Relaxed structures from a DFT study of Ge on Hf's site in HfZrO4 (P21)

They can include metastable forms and reference structures, such as a clean host or a free molecule. Learned potentials proposed many of the starting structures, and made any amorphous part.

A periodic cell (GeHf15O64Zr16, charge -1, net moment 1 μB), relaxed in HSE06:
96
Lattice="-0.0046 0 10.5321 10.0993 0 5.2652 -0.0023 10.1551 5.266" pbc="T T T"
O 2.152 0.671 1.891
Zr 1.13 2.523 2.428
O 2.859 3.24 3.328
O 5.223 1.271 3.842
O 0.204 1.276 3.878
O 0.194 6.365 3.864
O 0.174 3.821 4.054
O 2.863 0.729 4.546
O 7.879 0.739 4.565
O 2.869 5.801 4.563
Hf 3.856 2.539 5.085
Hf 1.17 0.013 5.428
Hf 6.218 -0.001 5.44
Hf 1.175 5.081 5.436
O 2.183 3.283 5.961
O 7.234 3.259 5.975
O 2.227 8.347 5.963
O 4.836 1.269 6.462
O 4.879 6.337 6.461
O 9.74 1.381 6.625
O 4.868 3.804 6.692
O 2.16 0.717 7.2
O 7.156 0.68 7.216
O 2.174 5.802 7.189
O 7.227 5.802 7.187
Zr 6.229 2.527 7.731
Zr 1.15 2.552 7.737
Zr 1.156 7.626 7.747
Zr 6.246 7.619 7.738
Zr 8.939 0.031 8.028
Zr 3.86 5.067 8.066
Zr 8.919 5.106 8.079
Zr 3.871 10.152 8.065
O 2.868 3.237 8.614
O 7.906 3.284 8.61
O 2.868 8.335 8.605
O 7.933 8.338 8.617
O 0.027 1.398 8.99
O 5.196 1.27 9.117
O 5.225 6.344 9.103
O 0.173 6.373 9.129
O 5.22 3.806 9.338
O 0.182 3.853 9.333
O 0.183 8.905 9.322
O 5.23 8.884 9.321
O 7.897 0.757 9.807
O 2.855 5.812 9.823
O 7.915 5.836 9.831
O 2.883 0.645 9.857
Hf 3.853 2.529 10.372
Hf 8.919 2.545 10.354
Hf 3.868 7.609 10.36
Hf 8.972 7.675 10.366
Hf 6.228 0.011 10.699
Hf 1.161 5.099 10.713
Hf 6.236 5.079 10.692
O 2.18 3.278 11.235
O 7.235 3.278 11.236
O 2.191 8.357 11.237
O 7.247 8.356 11.233
O 4.854 1.268 11.739
O 9.917 1.284 11.695
O 4.863 6.34 11.722
O 9.917 6.356 11.739
O 4.865 3.803 11.949
O 9.903 3.823 11.945
O 4.861 8.876 11.94
O 9.925 8.871 11.967
O 7.226 0.74 12.444
O 2.171 5.808 12.459
O 7.219 5.797 12.453
Zr 6.233 2.546 13.004
Zr 6.247 7.622 12.984
Zr 1.169 7.659 13.007
Zr 8.936 0.024 13.34
Zr 3.848 5.065 13.323
Zr 8.907 5.089 13.345
Zr 3.851 10.142 13.319
O 7.88 3.316 13.889
O 2.907 8.303 13.864
O 7.922 8.323 13.875
O 5.231 6.34 14.367
O 5.21 3.809 14.599
O 0.228 8.915 14.558
O 5.258 8.882 14.584
O 7.904 5.832 15.103
Hf 8.946 2.506 15.634
Hf 3.921 7.592 15.603
Hf 8.917 7.642 15.626
Hf 6.238 5.049 15.967
Ge 1.465 9.983 16.038
O 7.237 8.369 16.511
O 9.907 6.388 17.016
O 9.93 3.872 17.211
O 4.872 8.882 17.21
O 9.912 8.915 17.192

A periodic cell (GeHf15O64Zr16, charge -2), relaxed in HSE06:
96
Lattice="-0.0046 0 10.5321 10.0993 0 5.2652 -0.0023 10.1551 5.266" pbc="T T T"
O 2.235 0.784 1.976
Zr 1.151 2.531 2.447
Zr 3.878 0.011 2.811
O 2.865 3.278 3.359
O 0.235 1.27 3.892
O 5.238 1.28 3.853
O 0.202 6.32 3.865
O 0.173 3.806 4.068
O 2.894 0.73 4.596
O 7.886 0.732 4.578
O 2.873 5.805 4.573
Hf 3.87 2.544 5.096
Hf 1.18 0.012 5.428
Hf 1.181 5.07 5.438
O 2.189 3.267 5.971
O 7.247 3.268 5.972
O 2.235 8.286 6.014
O 4.851 1.279 6.477
O 4.865 6.341 6.465
O 9.708 1.419 6.677
O 4.875 3.808 6.693
O 2.159 0.709 7.229
O 7.162 0.671 7.216
O 2.161 5.76 7.209
O 7.222 5.796 7.196
Zr 1.161 2.548 7.74
Zr 6.247 2.534 7.729
Zr 1.155 7.638 7.712
Zr 6.222 7.622 7.739
Zr 8.951 0.026 8.031
Zr 3.881 0.013 8.074
Zr 3.86 5.071 8.07
Zr 8.923 5.093 8.077
O 2.885 3.24 8.615
O 7.921 3.275 8.611
O 2.857 8.355 8.628
O 7.856 8.351 8.63
O 0.005 1.401 8.97
O 5.291 1.289 9.119
O 0.172 6.371 9.128
O 5.221 6.35 9.113
O 0.194 3.849 9.341
O 5.233 3.824 9.34
O 0.188 8.907 9.31
O 5.217 8.888 9.338
O 7.928 0.74 9.821
O 2.859 5.813 9.829
O 7.91 5.825 9.828
O 3.029 0.704 9.853
Hf 3.885 2.539 10.375
Hf 8.931 2.531 10.362
Hf 3.859 7.617 10.365
Hf 8.959 7.656 10.36
Hf 6.239 0.013 10.699
Hf 1.165 5.104 10.721
Hf 6.237 5.086 10.706
Hf 6.221 10.144 10.715
O 2.202 3.289 11.239
O 7.249 3.285 11.239
O 7.222 8.336 11.232
O 2.182 8.351 11.249
O 4.898 1.288 11.745
O 9.937 1.282 11.697
O 4.864 6.346 11.729
O 9.923 6.327 11.727
O 4.854 8.877 11.948
O 4.886 3.816 11.97
O 9.909 3.808 11.956
O 9.823 8.8 12.003
O 7.238 0.746 12.445
O 2.176 5.811 12.466
O 7.228 5.805 12.461
Zr 6.245 2.55 13.009
Zr 6.237 7.629 12.993
Zr 1.148 7.662 13.009
Zr 3.851 5.076 13.335
Zr 8.918 5.089 13.348
O 7.892 3.32 13.891
O 2.881 8.336 13.885
O 7.892 8.33 13.901
O 5.233 6.344 14.373
O 0.116 8.816 14.445
O 5.225 3.816 14.608
O 5.246 8.896 14.59
O 7.907 5.827 15.106
Hf 8.947 2.501 15.636
Hf 3.891 7.61 15.615
Hf 8.918 7.648 15.616
Hf 6.236 5.065 15.972
Ge 1.448 10.107 15.986
O 7.231 8.358 16.516
O 9.903 6.393 17.02
O 9.946 3.883 17.212
O 4.869 8.897 17.217
O 9.893 8.917 17.15
Zr 8.932 10.154 18.599

A periodic cell (GeHf15O64Zr16, charge +1, net moment 1 μB), relaxed in HSE06:
96
Lattice="-0.0046 0 10.5321 10.0993 0 5.2652 -0.0023 10.1551 5.266" pbc="T T T"
O 2.177 0.611 1.819
Zr 1.19 2.508 2.406
O 2.866 3.235 3.306
O 0.127 1.276 3.736
O 5.215 1.268 3.82
O 0.194 6.416 3.867
O 0.193 3.833 4.035
O 2.822 0.752 4.518
O 7.863 0.762 4.527
O 2.856 5.813 4.552
Hf 3.86 2.537 5.077
Hf 6.24 0.006 5.415
Hf 1.166 5.086 5.429
O 2.196 3.296 5.954
O 7.236 3.261 5.971
O 2.181 8.376 5.976
O 10.049 1.159 6.271
O 4.861 1.249 6.435
O 4.885 6.336 6.469
O 4.87 3.793 6.688
O 7.237 0.753 7.174
O 2.19 5.804 7.184
O 7.248 5.814 7.176
O 2.189 0.729 7.277
Zr 6.229 2.537 7.721
Zr 1.165 2.574 7.714
Zr 6.272 7.607 7.742
Zr 1.21 7.571 7.804
Zr 3.882 5.07 8.055
Zr 8.934 5.092 8.066
Zr 3.897 10.134 8.061
O 2.866 3.255 8.636
O 7.898 3.302 8.602
O 2.887 8.337 8.625
O 7.975 8.337 8.634
O 5.06 1.26 9.105
O 5.238 6.342 9.108
O 0.177 6.363 9.145
O 5.241 3.816 9.329
O 0.185 3.857 9.321
O 5.251 8.881 9.329
O 0.176 8.893 9.391
O 7.84 0.782 9.784
O 2.85 5.828 9.811
O 7.929 5.842 9.819
O 2.484 0.69 9.956
Hf 8.919 2.554 10.325
Hf 3.891 2.619 10.384
Hf 3.891 7.592 10.363
Hf 8.943 7.647 10.388
Hf 6.209 0.005 10.706
Hf 1.176 5.078 10.706
Hf 6.261 5.085 10.69
Hf 1.189 10.135 10.705
O 7.243 3.286 11.234
O 2.214 3.324 11.252
O 2.247 8.387 11.272
O 7.285 8.392 11.278
O 9.944 1.264 11.61
O 4.81 1.26 11.701
O 4.88 6.342 11.732
O 9.922 6.364 11.759
O 4.872 3.811 11.932
O 9.9 3.824 11.929
O 4.902 8.87 11.954
O 9.99 8.882 12.029
O 7.215 0.761 12.432
O 7.234 5.816 12.443
O 2.183 5.831 12.452
Zr 6.239 2.555 12.998
Zr 1.225 7.625 13.029
Zr 6.253 7.594 13.015
Zr 8.908 0.03 13.309
Zr 3.858 5.076 13.327
Zr 8.919 5.095 13.338
Zr 3.888 10.085 13.258
Zr 8.875 10.138 13.341
O 7.875 3.334 13.891
O 2.903 8.327 13.891
O 7.931 8.347 13.904
O 10.075 1.434 14.148
O 5.219 6.345 14.378
O 5.206 3.812 14.589
O 5.238 8.883 14.604
O 0.226 9.077 14.787
O 7.892 5.854 15.086
Hf 8.945 2.508 15.581
Hf 3.882 7.593 15.638
Hf 8.923 7.61 15.672
Hf 6.242 5.049 15.963
Ge 1.122 9.913 16.222
O 7.272 8.407 16.541
O 9.92 6.333 17.022
O 9.907 3.755 17.207
O 4.884 8.87 17.226
O 9.968 8.88 17.288

A periodic cell (GeHf15O64Zr16, charge +2), relaxed in DD-RSH-CAM:
96
Lattice="-0.0046 0 10.5321 10.0993 0 5.2652 -0.0023 10.1551 5.266" pbc="T T T"
O 2.03 0.679 1.79
Zr 1.271 2.539 2.523
O 2.868 3.3 3.377
O 0.001 1.291 3.621
O 5.158 1.259 3.827
O 0.163 6.38 3.869
O 0.18 3.823 4.083
O 2.722 0.832 4.451
O 2.845 5.835 4.553
Hf 3.88 2.526 5.117
Hf 1.165 5.13 5.441
O 7.207 3.342 6.031
O 2.216 3.355 5.993
O 2.236 8.345 6.011
O 4.912 1.258 6.444
O 4.883 6.346 6.49
O 4.851 3.8 6.733
O 2.226 0.808 7.147
O 7.361 0.857 7.125
O 2.174 5.854 7.202
O 7.261 5.866 7.186
Zr 1.218 2.618 7.643
Zr 6.198 2.539 7.77
Zr 1.169 7.642 7.812
Zr 6.228 7.599 7.763
Zr 3.84 5.075 8.085
Zr 8.905 5.06 8.088
Zr 3.823 10.146 8.058
O 2.81 3.275 8.666
O 7.831 3.357 8.672
O 2.834 8.395 8.664
O 7.929 8.392 8.684
O 0.085 1.305 8.988
O 5.126 1.243 9.096
O 5.199 6.335 9.109
O 0.156 6.367 9.131
O 0.138 3.829 9.328
O 5.217 8.89 9.349
O 5.173 3.787 9.373
O 0.127 8.878 9.424
O 2.773 0.539 9.845
O 7.809 0.759 9.819
O 2.815 5.851 9.824
O 7.903 5.886 9.823
Hf 8.891 2.527 10.321
O 0.303 1.233 10.38
Hf 3.827 2.493 10.377
Hf 3.882 7.596 10.388
Hf 8.963 7.678 10.387
Hf 1.194 5.021 10.704
Hf 6.257 5.042 10.693
Hf 1.194 10.111 10.737
Hf 6.243 10.151 10.705
O 2.236 3.313 11.306
O 7.252 3.277 11.273
O 2.245 8.417 11.302
O 7.348 8.461 11.353
O 4.812 1.25 11.744
O 9.937 1.274 11.678
O 4.892 6.335 11.728
O 9.927 6.459 11.767
O 9.92 3.865 11.945
O 4.879 3.792 11.982
O 4.912 8.874 11.967
O 10.06 9.118 11.981
O 7.206 0.755 12.447
O 7.239 5.827 12.44
O 2.197 5.813 12.453
Zr 6.192 2.537 13.007
Zr 6.211 7.578 13.005
Zr 1.225 7.581 13.053
Zr 3.869 5.075 13.328
Zr 8.916 5.122 13.333
Zr 3.819 10.099 13.33
Zr 8.77 10.015 13.423
O 7.853 3.344 13.893
O 2.92 8.279 13.873
O 7.891 8.277 13.972
O 5.22 6.325 14.384
O 5.205 3.799 14.636
O 5.249 8.857 14.616
O 0.323 8.969 14.723
O 7.859 0.813 15.036
O 7.892 5.803 15.108
Hf 8.767 2.632 15.564
Hf 3.905 7.58 15.631
Hf 8.908 7.543 15.725
Hf 6.207 5.08 15.989
Ge 1.41 9.873 16.039
Hf 6.175 10.128 15.996
O 7.281 8.415 16.599
O 9.934 6.247 17.025
O 9.885 3.595 17.251
O 9.953 8.834 17.306
O 4.867 8.869 17.255
Zr 8.824 10.094 18.552

A periodic cell (GeHf15O64Zr16), relaxed in DD-RSH-CAM:
96
Lattice="-0.0046 0 10.5321 10.0993 0 5.2652 -0.0023 10.1551 5.266" pbc="T T T"
O 0.035 1.168 0.928
O 2.182 0.645 1.88
Zr 1.195 2.483 2.406
O 2.841 3.254 3.325
O 0.091 1.274 3.699
O 5.195 1.258 3.812
O 0.171 6.423 3.855
O 0.161 3.836 4.072
O 2.814 0.767 4.507
O 7.838 0.769 4.518
O 2.835 5.826 4.542
Hf 3.853 2.518 5.09
Hf 1.171 5.077 5.438
O 2.212 3.324 5.966
O 7.25 3.28 5.991
O 2.222 8.43 5.992
O 4.877 1.26 6.438
O 4.907 6.33 6.456
O 4.886 3.797 6.719
O 2.192 0.756 7.159
O 7.284 0.789 7.151
O 2.213 5.848 7.168
O 7.265 5.831 7.173
Zr 1.166 2.543 7.701
Zr 6.221 2.526 7.735
Zr 1.199 7.594 7.783
Zr 6.277 7.591 7.761
Zr 3.863 5.05 8.069
Zr 8.925 5.084 8.082
Zr 3.877 10.121 8.054
O 2.833 3.271 8.627
O 7.863 3.334 8.627
O 2.864 8.354 8.646
O 7.968 8.355 8.659
O 5.095 1.236 9.084
O 5.217 6.324 9.094
O 0.156 6.361 9.116
O 5.192 3.782 9.363
O 0.158 3.852 9.35
O 0.154 8.882 9.388
O 5.239 8.867 9.363
O 7.826 0.785 9.768
O 2.824 5.842 9.806
O 7.905 5.87 9.819
O 2.613 0.687 9.865
Hf 8.902 2.532 10.322
Hf 3.82 2.495 10.363
Hf 3.881 7.587 10.375
Hf 8.971 7.681 10.403
Hf 1.17 5.06 10.702
Hf 6.251 5.054 10.691
Hf 1.194 10.126 10.686
Hf 6.225 10.153 10.705
O 2.218 3.321 11.258
O 7.262 3.298 11.256
O 2.239 8.382 11.276
O 7.302 8.419 11.306
O 9.95 1.256 11.573
O 4.848 1.243 11.706
O 4.888 6.333 11.714
O 9.935 6.364 11.74
O 4.881 3.789 11.971
O 9.918 3.819 11.96
O 4.889 8.877 11.996
O 10.011 8.89 12.024
O 7.238 0.777 12.418
O 2.194 5.834 12.443
O 7.241 5.834 12.439
Zr 6.23 2.539 13.004
Zr 1.221 7.612 13.027
Zr 6.231 7.595 13.016
Zr 8.898 0.015 13.302
Zr 3.853 5.05 13.322
Zr 8.903 5.077 13.336
Zr 3.793 10.108 13.337
Zr 8.886 10.103 13.307
O 7.845 3.354 13.909
O 2.887 8.315 13.895
O 7.895 8.365 13.922
O 10.02 1.455 14.098
O 5.198 6.332 14.358
O 5.183 3.801 14.621
O 5.217 8.86 14.642
O 0.262 9.098 14.791
O 7.874 5.868 15.081
Hf 8.934 2.492 15.584
Hf 3.879 7.576 15.649
Hf 8.915 7.598 15.665
Hf 6.246 5.032 15.966
Hf 6.218 10.139 15.972
Ge 1.303 10.004 16.131
O 7.29 8.409 16.567
O 9.929 6.325 17.007
O 9.913 3.746 17.239
O 4.909 8.855 17.262
O 9.975 8.873 17.294

A periodic cell (GeHf15O64Zr16, charge -1, net moment 1 μB), relaxed in DD-RSH-CAM:
96
Lattice="-0.0046 0 10.5321 10.0993 0 5.2652 -0.0023 10.1551 5.266" pbc="T T T"
O 2.169 0.689 1.873
Zr 1.129 2.513 2.436
O 2.839 3.263 3.34
O 5.208 1.262 3.82
O 0.18 6.354 3.843
O 0.194 1.264 3.861
O 0.154 3.813 4.077
O 2.846 0.744 4.527
O 2.852 5.817 4.549
O 7.861 0.753 4.551
Hf 3.847 2.525 5.084
Hf 1.173 0.004 5.422
Hf 1.179 5.068 5.432
O 2.203 3.301 5.981
O 7.25 3.275 5.992
O 2.252 8.375 5.973
O 4.851 1.263 6.441
O 4.898 6.33 6.439
O 9.734 1.389 6.63
O 4.886 3.794 6.716
O 2.179 0.738 7.19
O 7.168 0.698 7.204
O 2.195 5.827 7.175
O 7.249 5.823 7.177
Zr 1.152 2.539 7.738
Zr 6.235 2.513 7.738
Zr 6.252 7.606 7.742
Zr 1.155 7.615 7.754
Zr 8.937 0.023 8.022
Zr 3.855 5.054 8.06
Zr 8.917 5.094 8.077
Zr 3.87 10.137 8.061
O 2.849 3.253 8.629
O 7.887 3.306 8.623
O 2.848 8.355 8.615
O 7.913 8.363 8.632
O 5.176 1.262 9.094
O 5.207 6.335 9.078
O 0.155 6.365 9.105
O 0.168 8.896 9.338
O 5.212 8.875 9.339
O 5.202 3.801 9.359
O 0.161 3.851 9.356
O 2.874 0.648 9.843
O 7.878 0.775 9.791
O 2.835 5.825 9.805
O 7.897 5.856 9.816
Hf 3.853 2.518 10.374
Hf 8.912 2.53 10.357
Hf 3.858 7.594 10.362
Hf 8.974 7.666 10.367
Hf 1.164 5.087 10.718
Hf 6.243 5.066 10.691
Hf 6.221 10.14 10.707
O 7.266 8.372 11.25
O 2.196 3.287 11.25
O 7.253 3.295 11.254
O 2.208 8.378 11.253
O 4.869 1.258 11.72
O 9.935 1.28 11.676
O 4.882 6.334 11.697
O 9.938 6.349 11.719
O 4.879 3.794 11.974
O 9.92 3.817 11.97
O 4.88 8.866 11.959
O 9.93 8.853 11.993
O 7.245 0.762 12.432
O 2.191 5.83 12.446
O 7.237 5.819 12.441
Zr 6.237 2.536 13.009
Zr 1.172 7.649 13.014
Zr 6.253 7.612 12.992
Zr 8.93 0.011 13.331
Zr 3.84 5.054 13.318
Zr 8.899 5.077 13.341
Zr 3.849 10.126 13.309
O 7.854 3.342 13.902
O 2.897 8.318 13.867
O 7.9 8.348 13.89
O 10.091 1.407 14.225
O 5.212 6.332 14.341
O 5.192 3.804 14.621
O 0.22 8.902 14.564
O 5.244 8.876 14.603
O 7.885 5.85 15.086
Hf 8.934 2.492 15.633
Hf 3.92 7.575 15.598
Hf 8.91 7.631 15.626
Hf 6.245 5.038 15.965
Ge 1.508 9.98 16.045
Hf 6.233 10.152 15.963
O 7.257 8.387 16.53
O 9.924 6.387 16.997
O 9.954 3.872 17.238
O 4.891 8.872 17.234
O 9.928 8.91 17.209

A periodic cell (GeHf15O64Zr16, charge -2), relaxed in DD-RSH-CAM:
96
Lattice="-0.0046 0 10.5321 10.0993 0 5.2652 -0.0023 10.1551 5.266" pbc="T T T"
O 2.26 0.806 1.958
Zr 1.154 2.522 2.458
O 2.847 3.3 3.375
O 5.223 1.274 3.833
O 0.189 6.3 3.844
O 0.23 1.256 3.881
O 0.16 3.791 4.088
O 2.881 0.746 4.581
O 7.87 0.745 4.567
O 2.857 5.825 4.563
Hf 3.866 2.535 5.101
Hf 1.183 0.005 5.42
Hf 1.186 5.06 5.431
O 2.207 3.284 5.988
O 7.267 3.283 5.984
O 2.26 8.331 6.031
O 4.879 6.334 6.444
O 4.86 1.269 6.462
O 9.703 1.426 6.689
O 4.893 3.8 6.716
O 2.172 0.727 7.222
O 7.172 0.685 7.205
O 2.178 5.783 7.195
O 7.239 5.813 7.187
Zr 1.165 2.536 7.743
Zr 6.255 2.52 7.734
Zr 1.157 7.628 7.715
Zr 6.225 7.61 7.744
Zr 8.949 0.021 8.025
Zr 3.875 0.001 8.069
Zr 3.854 5.059 8.067
Zr 8.918 5.08 8.072
Zr 3.875 10.152 8.076
O 2.869 3.255 8.631
O 7.907 3.288 8.619
O 2.836 8.374 8.638
O 7.829 8.376 8.643
O 5.279 1.28 9.099
O 5.202 6.343 9.089
O 0.155 6.365 9.106
O 0.178 8.898 9.318
O 0.175 3.842 9.362
O 5.218 3.817 9.362
O 5.198 8.882 9.357
O 3.024 0.707 9.843
O 7.916 0.757 9.807
O 2.841 5.827 9.815
O 7.894 5.842 9.816
Hf 3.881 2.53 10.383
Hf 8.924 2.521 10.368
Hf 3.851 7.605 10.37
Hf 8.953 7.645 10.364
Hf 6.244 0.004 10.693
Hf 1.168 5.092 10.721
Hf 6.242 5.078 10.704
Hf 6.225 10.129 10.715
O 7.234 8.348 11.244
O 2.219 3.303 11.255
O 7.264 3.302 11.252
O 2.197 8.369 11.261
O 4.915 1.285 11.726
O 9.952 1.28 11.68
O 4.878 6.339 11.708
O 9.94 6.319 11.707
O 4.901 3.812 11.993
O 9.926 3.803 11.976
O 9.826 8.781 12.018
O 4.871 8.868 11.968
O 7.256 0.764 12.431
O 2.194 5.829 12.454
O 7.246 5.822 12.451
Zr 6.249 2.54 13.013
Zr 6.244 7.619 12.999
Zr 1.145 7.655 13.01
Zr 3.843 5.067 13.331
Zr 8.915 5.078 13.344
O 7.873 3.337 13.899
O 2.865 8.351 13.896
O 7.873 8.355 13.912
O 10.073 1.403 14.208
O 5.215 6.338 14.35
O 0.097 8.788 14.433
O 5.212 3.81 14.63
O 5.232 8.887 14.607
O 7.888 5.846 15.09
Hf 8.94 2.484 15.633
Hf 3.888 7.599 15.615
Hf 8.913 7.642 15.615
Hf 6.243 5.055 15.97
Ge 1.493 10.097 15.993
O 7.248 8.375 16.527
O 9.918 6.392 17.001
O 9.972 3.886 17.241
O 4.889 8.891 17.24
O 9.905 8.916 17.154
Zr 8.923 10.139 18.591

A periodic cell (GeHf15O64Zr16, charge +1, net moment 1 μB), relaxed in DD-RSH-CAM:
96
Lattice="-0.0046 0 10.5321 10.0993 0 5.2652 -0.0023 10.1551 5.266" pbc="T T T"
O 2.176 0.62 1.835
Zr 1.198 2.486 2.406
O 2.846 3.254 3.318
O 0.098 1.278 3.711
O 5.193 1.26 3.792
O 0.177 6.416 3.845
O 0.17 3.834 4.056
O 2.803 0.769 4.509
O 7.843 0.784 4.507
O 2.834 5.833 4.528
Hf 3.856 2.522 5.074
Hf 1.17 5.075 5.426
O 2.218 3.319 5.968
O 7.255 3.281 5.989
O 2.199 8.398 5.996
O 10.064 1.151 6.248
O 4.881 1.241 6.412
O 4.903 6.327 6.449
O 4.889 3.785 6.709
O 7.258 0.773 7.158
O 2.213 5.831 7.165
O 7.272 5.841 7.159
O 2.208 0.753 7.26
Zr 6.237 2.522 7.721
Zr 1.169 2.567 7.706
Zr 6.275 7.598 7.747
Zr 1.216 7.555 7.814
Zr 3.877 5.058 8.046
Zr 8.934 5.081 8.059
Zr 3.88 10.12 8.056
O 2.847 3.273 8.648
O 7.877 3.33 8.616
O 2.865 8.356 8.644
O 7.953 8.365 8.655
O 5.036 1.259 9.077
O 5.222 6.334 9.083
O 0.159 6.354 9.124
O 5.228 3.815 9.345
O 0.169 3.853 9.336
O 5.235 8.872 9.348
O 0.153 8.888 9.421
O 7.813 0.802 9.766
O 2.833 5.843 9.791
O 7.913 5.863 9.799
O 2.471 0.682 9.946
Hf 8.913 2.541 10.324
Hf 3.896 2.614 10.38
Hf 3.889 7.578 10.363
Hf 8.94 7.641 10.39
Hf 1.183 5.061 10.7
Hf 6.273 5.073 10.688
Hf 1.197 10.119 10.709
Hf 6.245 10.147 10.677
O 2.233 3.33 11.264
O 7.261 3.303 11.251
O 2.272 8.405 11.293
O 7.309 8.412 11.3
O 9.963 1.26 11.591
O 4.822 1.249 11.679
O 4.902 6.333 11.71
O 9.942 6.363 11.741
O 4.886 3.796 11.947
O 9.917 3.822 11.946
O 4.922 8.86 11.971
O 10.013 8.88 12.066
O 7.234 0.781 12.417
O 2.21 5.847 12.431
O 7.256 5.84 12.428
Zr 6.246 2.541 13.004
Zr 1.24 7.602 13.029
Zr 6.257 7.58 13.022
Zr 3.885 10.071 13.243
Zr 8.902 0.022 13.308
Zr 3.857 5.059 13.322
Zr 8.914 5.081 13.333
Zr 8.862 10.125 13.344
O 7.856 3.355 13.903
O 2.89 8.341 13.899
O 7.905 8.368 13.926
O 10.058 1.44 14.123
O 5.2 6.338 14.354
O 5.191 3.806 14.606
O 5.218 8.879 14.622
O 0.203 9.086 14.827
O 7.873 5.87 15.067
Hf 8.94 2.498 15.579
Hf 3.874 7.581 15.637
Hf 8.915 7.593 15.676
Hf 6.248 5.036 15.959
Hf 6.211 10.143 15.973
Ge 1.119 9.903 16.248
O 7.29 8.422 16.562
O 9.938 6.321 17.002
O 9.927 3.74 17.224
O 4.896 8.861 17.247
O 9.991 8.871 17.323
